Relaxed structures from a DFT study of AlHI2 adsorbed on Al-terminated Al3Ti(110)

They can include metastable forms and reference structures, such as a clean host or a free molecule. Learned potentials proposed many of the starting structures, and made any amorphous part.

A slab (Al67HI2Ti18), relaxed in rev-vdW-DF2 with the first 48 atoms held:
88
Lattice="10.842 0 0 -2.7105 12.9145 0 0 0 25" pbc="T T F"
Al 1.355 2.152 6
Al 4.066 2.152 6
Al 6.776 2.152 6
Al 9.487 2.152 6
Al -1.355 6.457 6
Al 1.355 6.457 6
Al 4.066 6.457 6
Al 6.776 6.457 6
Al -1.355 10.762 6
Al 1.355 10.762 6
Al 4.066 10.762 6
Al 6.776 10.762 6
Al 0 0 7.355
Ti 2.711 0 7.355
Al 5.421 0 7.355
Ti 8.132 0 7.355
Ti 0 4.305 7.355
Al 2.71 4.305 7.355
Ti 5.421 4.305 7.355
Al 8.132 4.305 7.355
Al 0 8.61 7.355
Ti 2.711 8.61 7.355
Al 5.421 8.61 7.355
Ti 8.131 8.61 7.355
Al 1.355 2.152 8.71
Al 4.066 2.152 8.71
Al 6.776 2.152 8.71
Al 9.487 2.152 8.71
Al -1.355 6.457 8.71
Al 1.355 6.457 8.71
Al 4.066 6.457 8.71
Al 6.776 6.457 8.71
Al -1.355 10.762 8.71
Al 1.355 10.762 8.71
Al 4.066 10.762 8.71
Al 6.776 10.762 8.71
Ti 0 0 10.066
Al 2.711 0 10.066
Ti 5.421 0 10.066
Al 8.132 0 10.066
Al 0 4.305 10.066
Ti 2.71 4.305 10.066
Al 5.421 4.305 10.066
Ti 8.132 4.305 10.066
Ti 0 8.61 10.066
Al 2.711 8.61 10.066
Ti 5.421 8.61 10.066
Al 8.131 8.61 10.066
Al 1.355 2.154 11.386
Al 4.067 2.153 11.406
Al 6.777 2.151 11.388
Al 9.486 2.151 11.409
Al 4.066 6.444 11.423
Al -1.35 6.46 11.382
Al 1.355 6.459 11.385
Al 6.781 6.454 11.393
Al -1.358 10.765 11.412
Al 1.355 10.767 11.41
Al 4.064 10.764 11.412
Al 6.774 10.76 11.412
Ti 2.7 0.012 12.78
Ti 8.13 0.004 12.785
Ti 0.007 4.309 12.768
Ti 5.439 4.301 12.761
Ti 2.703 8.609 12.783
Ti 8.138 8.604 12.773
Al 2.718 4.314 12.94
Al 8.153 4.335 12.913
Al 5.418 0.027 12.995
Al 0 8.638 12.96
Al 5.426 8.584 13.021
Al 8.123 12.904 12.968
Al 1.329 2.151 14.026
Al 6.8 2.188 14.016
Al -1.334 6.465 14.026
Al 1.322 6.466 14.025
Al 4.039 2.138 14.127
Al 9.484 2.166 14.064
Al 6.827 6.465 14.1
Al -1.358 10.765 14.068
Al 1.356 10.77 14.067
Al 4.062 10.763 14.066
Al 6.775 10.758 14.067
Al 4.005 6.505 14.162
Al 5.2 4.509 15.402
H 4.072 5.852 15.789
I 7.056 5.717 16.927
I 4.074 2.648 16.981

A slab (Al67HI2Ti18), relaxed in rev-vdW-DF2 with the first 48 atoms held:
88
Lattice="10.842 0 0 -2.7105 12.9145 0 0 0 25" pbc="T T F"
Al 1.355 2.152 6
Al 4.066 2.152 6
Al 6.776 2.152 6
Al 9.487 2.152 6
Al -1.355 6.457 6
Al 1.355 6.457 6
Al 4.066 6.457 6
Al 6.776 6.457 6
Al -1.355 10.762 6
Al 1.355 10.762 6
Al 4.066 10.762 6
Al 6.776 10.762 6
Al 0 0 7.355
Ti 2.711 0 7.355
Al 5.421 0 7.355
Ti 8.132 0 7.355
Ti 0 4.305 7.355
Al 2.71 4.305 7.355
Ti 5.421 4.305 7.355
Al 8.132 4.305 7.355
Al 0 8.61 7.355
Ti 2.711 8.61 7.355
Al 5.421 8.61 7.355
Ti 8.131 8.61 7.355
Al 1.355 2.152 8.71
Al 4.066 2.152 8.71
Al 6.776 2.152 8.71
Al 9.487 2.152 8.71
Al -1.355 6.457 8.71
Al 1.355 6.457 8.71
Al 4.066 6.457 8.71
Al 6.776 6.457 8.71
Al -1.355 10.762 8.71
Al 1.355 10.762 8.71
Al 4.066 10.762 8.71
Al 6.776 10.762 8.71
Ti 0 0 10.066
Al 2.711 0 10.066
Ti 5.421 0 10.066
Al 8.132 0 10.066
Al 0 4.305 10.066
Ti 2.71 4.305 10.066
Al 5.421 4.305 10.066
Ti 8.132 4.305 10.066
Ti 0 8.61 10.066
Al 2.711 8.61 10.066
Ti 5.421 8.61 10.066
Al 8.131 8.61 10.066
Al 1.353 2.154 11.403
Al 4.066 2.155 11.384
Al 6.778 2.152 11.412
Al 9.485 2.15 11.391
Al 1.355 6.445 11.423
Al 4.066 6.458 11.387
Al 6.77 6.46 11.381
Al 9.481 6.453 11.392
Al -1.353 10.763 11.415
Al 1.359 10.762 11.412
Al 4.066 10.764 11.411
Al 6.778 10.767 11.41
Ti 2.721 0.009 12.779
Ti 8.133 0.007 12.786
Ti -0.017 4.301 12.76
Ti 5.415 4.31 12.768
Ti 2.72 8.606 12.782
Ti 8.126 8.608 12.773
Al 2.704 4.318 12.939
Al 8.111 4.331 12.913
Al 0.003 0.025 12.996
Al -0.005 8.588 13.024
Al 5.424 8.636 12.956
Al 2.718 12.906 12.967
Al 4.093 2.151 14.025
Al 9.461 2.185 14.019
Al 4.101 6.466 14.027
Al 6.757 6.463 14.023
Al 1.38 2.139 14.123
Al 6.78 2.166 14.067
Al 9.44 6.463 14.099
Al -1.352 10.769 14.07
Al 1.353 10.766 14.066
Al 4.065 10.761 14.068
Al 6.787 10.762 14.066
Al 1.418 6.51 14.164
Al 0.227 4.512 15.405
H 1.354 5.854 15.79
I 9.21 5.717 16.928
I 1.347 2.64 16.976
